Relaxed crystal structures

LaPrS3 (Pnma), relaxed in r2SCAN:
{"group": "Pnma", "cell": {"a": 7.59, "b": 4.137, "c": 15.831}, "sites": [["La", "4c", 0.1441, 0.25, 0.2035], ["Pr", "4c", 0.2652, 0.25, 0.9556], ["S", "4c", 0.011, 0.25, 0.392], ["S", "4c", 0.1481, 0.25, 0.7808], ["S", "4c", 0.3734, 0.25, 0.5661]]}

Dy2OS2 (Pnma), relaxed in r2SCAN:
{"group": "Pnma", "cell": {"a": 15.545, "b": 3.798, "c": 6.728}, "sites": [["Dy", "4c", 0.0405, 0.25, 0.2053], ["Dy", "4c", 0.1644, 0.25, 0.7556], ["O", "4c", 0.0307, 0.25, 0.869], ["S", "4c", 0.3184, 0.25, 0.5448], ["S", "4c", 0.4003, 0.25, 0.0135]]}

Cs3OCl (Pnma), relaxed in r2SCAN:
{"group": "Pnma", "cell": {"a": 9.542, "b": 4.444, "c": 16.379}, "sites": [["Cs", "4c", 0.0283, 0.25, 0.099], ["Cs", "4c", 0.1722, 0.25, 0.5005], ["Cs", "4c", 0.2843, 0.25, 0.7908], ["O", "4c", 0.1643, 0.25, 0.9386], ["Cl", "4c", 0.4257, 0.25, 0.1715]]}

CsSnI3 (Pnma), relaxed in r2SCAN:
{"group": "Pnma", "cell": {"a": 10.621, "b": 4.778, "c": 17.939}, "sites": [["Cs", "4c", 0.0839, 0.25, 0.1697], ["Sn", "4c", 0.3422, 0.25, 0.9382], ["I", "4c", 0.2059, 0.25, 0.7918], ["I", "4c", 0.3328, 0.25, 0.4991], ["I", "4c", 0.4725, 0.25, 0.1155]]}

MgInBr3 (Pnma), relaxed in r2SCAN:
{"group": "Pnma", "cell": {"a": 9.619, "b": 3.947, "c": 15.483}, "sites": [["Mg", "4c", 0.159, 0.25, 0.0536], ["In", "4c", 0.4862, 0.25, 0.8264], ["Br", "4c", 0.0224, 0.25, 0.9002], ["Br", "4c", 0.1765, 0.25, 0.4984], ["Br", "4c", 0.2695, 0.25, 0.2077]]}

TlCdI3 (Pnma), relaxed in r2SCAN:
{"group": "Pnma", "cell": {"a": 10.331, "b": 4.443, "c": 16.395}, "sites": [["Tl", "4c", 0.0422, 0.25, 0.1753], ["Cd", "4c", 0.333, 0.25, 0.9463], ["I", "4c", 0.2153, 0.25, 0.7863], ["I", "4c", 0.3355, 0.25, 0.5109], ["I", "4c", 0.4795, 0.25, 0.1059]]}

BiCdS2Cl (Pnma), relaxed in r2SCAN:
{"group": "Pnma", "cell": {"a": 9.555, "b": 3.991, "c": 12.67}, "sites": [["Bi", "4c", 0.1955, 0.25, 0.0276], ["Cd", "4c", 0.4984, 0.25, 0.7623], ["S", "4c", 0.2538, 0.25, 0.6685], ["S", "4c", 0.4469, 0.25, 0.3887], ["Cl", "4c", 0.0701, 0.25, 0.3923]]}

TlCdBr3 (Pnma), relaxed in r2SCAN:
{"group": "Pnma", "cell": {"a": 9.512, "b": 4.151, "c": 15.483}, "sites": [["Tl", "4c", 0.0582, 0.25, 0.1769], ["Cd", "4c", 0.3329, 0.25, 0.945], ["Br", "4c", 0.2143, 0.25, 0.7875], ["Br", "4c", 0.3341, 0.25, 0.5073], ["Br", "4c", 0.4774, 0.25, 0.1038]]}

RbCdBr3 (Pnma), relaxed in r2SCAN:
{"group": "Pnma", "cell": {"a": 9.579, "b": 4.235, "c": 15.766}, "sites": [["Rb", "4c", 0.0665, 0.25, 0.174], ["Cd", "4c", 0.336, 0.25, 0.9449], ["Br", "4c", 0.219, 0.25, 0.7915], ["Br", "4c", 0.33, 0.25, 0.5052], ["Br", "4c", 0.4743, 0.25, 0.101]]}

KCdCl3 (Pnma), relaxed in r2SCAN:
{"group": "Pnma", "cell": {"a": 8.853, "b": 4.007, "c": 14.595}, "sites": [["K", "4c", 0.071, 0.25, 0.1779], ["Cd", "4c", 0.3287, 0.25, 0.9454], ["Cl", "4c", 0.2083, 0.25, 0.7889], ["Cl", "4c", 0.335, 0.25, 0.5108], ["Cl", "4c", 0.4796, 0.25, 0.1027]]}
